Relaxed structures: GaAs0.5Sb0.5/In0.5Al0.5As on In0.9Ga0.1As(001)

Each layer is strained to the substrate's lattice, and an alloy is one quasirandom cell.

Bulk GaAs0.5Sb0.5, strained in its (001) plane (GaAs0.5Sb0.5), relaxed in r2SCAN+rVV10:
{"group": "C2", "cell": {"a": 12.086, "b": 12.086, "c": 11.446, "beta": 90.0}, "sites": [["As", "4c", 0.1203, 0.1253, 0.6302], ["As", "4c", 0.1219, 0.1247, 0.1202], ["As", "4c", 0.125, 0.879, 0.8796], ["As", "4c", 0.1254, 0.3709, 0.8805], ["Ga", "2a", 0, 0.2483, 0], ["Ga", "2a", 0, 0.7633, 0], ["Ga", "2b", 0, 0.2378, 0.5], ["Ga", "2b", 0, 0.7498, 0.5], ["Ga", "4c", 0.0052, 0.0064, 0.7589], ["Ga", "4c", 0.0072, 0.4927, 0.7594], ["Ga", "4c", 0.2369, 0.25, 0.7507], ["Ga", "4c", 0.2425, 0.0067, 0.5095], ["Ga", "4c", 0.2438, 0.9944, 0.0072], ["Ga", "4c", 0.2494, 0.2503, 0.2326], ["Sb", "4c", 0.1251, 0.3719, 0.3706], ["Sb", "4c", 0.1255, 0.8782, 0.3708], ["Sb", "4c", 0.1277, 0.6253, 0.1211], ["Sb", "4c", 0.1292, 0.6247, 0.6294]]}

A superlattice of the two layers (12 Al, 38 As, 24 Ga, 12 In and 10 Sb atoms), relaxed in r2SCAN:
96
Lattice="8.5461 0 0 0 8.5461 0 0 0 34.2233" pbc="T T T"
Ga 8.447 4.264 0.721
Ga 8.521 0.011 0.767
Ga 4.381 4.295 0.789
Ga 4.299 8.533 0.815
As 2.117 0 2.123
As 6.431 0.009 2.156
Sb 2.117 4.29 2.178
As 6.439 4.263 2.176
Ga 6.427 2.124 3.528
Ga 6.493 6.42 3.481
Ga 2.128 2.029 3.586
Ga 2.041 6.538 3.573
As 4.3 2.093 4.908
As 8.527 2.104 4.914
As 8.511 6.45 4.932
Sb 4.296 6.438 4.973
Ga 8.541 4.269 6.221
Ga 8.452 0.014 6.319
Ga 4.275 4.139 6.321
Ga 4.385 0.12 6.42
Sb 2.111 0.035 7.817
As 6.452 0.049 7.799
Sb 2.103 4.231 7.817
Sb 6.44 4.246 7.814
Ga 6.421 6.54 9.194
Ga 6.516 2.028 9.302
Ga 2.138 6.411 9.305
Ga 2.008 2.125 9.415
Sb 4.299 2.096 10.787
As 8.498 2.094 10.804
Sb 8.515 6.439 10.799
Sb 4.314 6.455 10.793
Ga 8.429 4.156 12.187
Ga 8.538 0.105 12.305
Ga 4.405 4.267 12.258
Ga 4.274 0.012 12.405
Sb 2.126 4.242 13.621
As 2.098 0.048 13.713
As 6.443 0.029 13.704
As 6.436 4.234 13.67
Ga 6.503 6.398 14.98
Ga 2.027 6.486 15.031
Ga 6.407 2.137 15.093
Ga 2.149 2.08 15.17
As 8.527 6.335 16.417
Sb 4.279 6.426 16.436
As 4.308 2.116 16.517
As 8.521 2.209 16.453
Al 8.527 4.278 17.829
Al 4.308 0.077 17.942
Al 4.287 4.191 17.89
In 8.5 8.537 17.906
As 2.122 4.252 19.14
As 6.418 4.348 19.221
As 2.234 0.018 19.276
As 6.299 8.47 19.394
In 2.178 6.367 20.733
Al 6.374 6.363 20.716
In 2.156 2.177 20.778
In 6.393 2.184 20.785
As 8.434 6.4 22.096
As 4.393 6.287 22.216
As 0.003 2.135 22.272
As 4.273 2.246 22.353
Al 4.307 4.307 23.714
In 8.506 4.32 23.723
In 4.311 8.502 23.712
In 8.503 8.489 23.719
As 2.246 4.391 25.088
As 6.292 4.277 25.21
As 2.136 8.433 25.205
As 6.405 8.542 25.326
In 2.176 2.175 26.567
Al 6.375 2.171 26.585
Al 2.173 6.372 26.56
Al 6.375 6.376 26.578
As 0.003 6.284 27.827
As 8.441 2.253 27.942
As 4.271 6.403 27.949
As 4.385 2.14 28.067
Al 4.304 4.309 29.338
Al 8.513 4.308 29.324
Al 4.299 8.506 29.327
In 8.521 8.506 29.29
As 2.135 4.281 30.592
As 6.408 4.395 30.713
As 2.233 8.541 30.675
As 6.313 8.422 30.757
In 6.38 2.135 32.139
In 2.168 2.162 32.171
In 2.151 6.387 32.196
Al 6.397 6.41 32.195
As 8.441 6.421 33.621
As 4.293 2.143 33.737
As 8.53 2.127 33.651
As 4.381 6.407 33.659
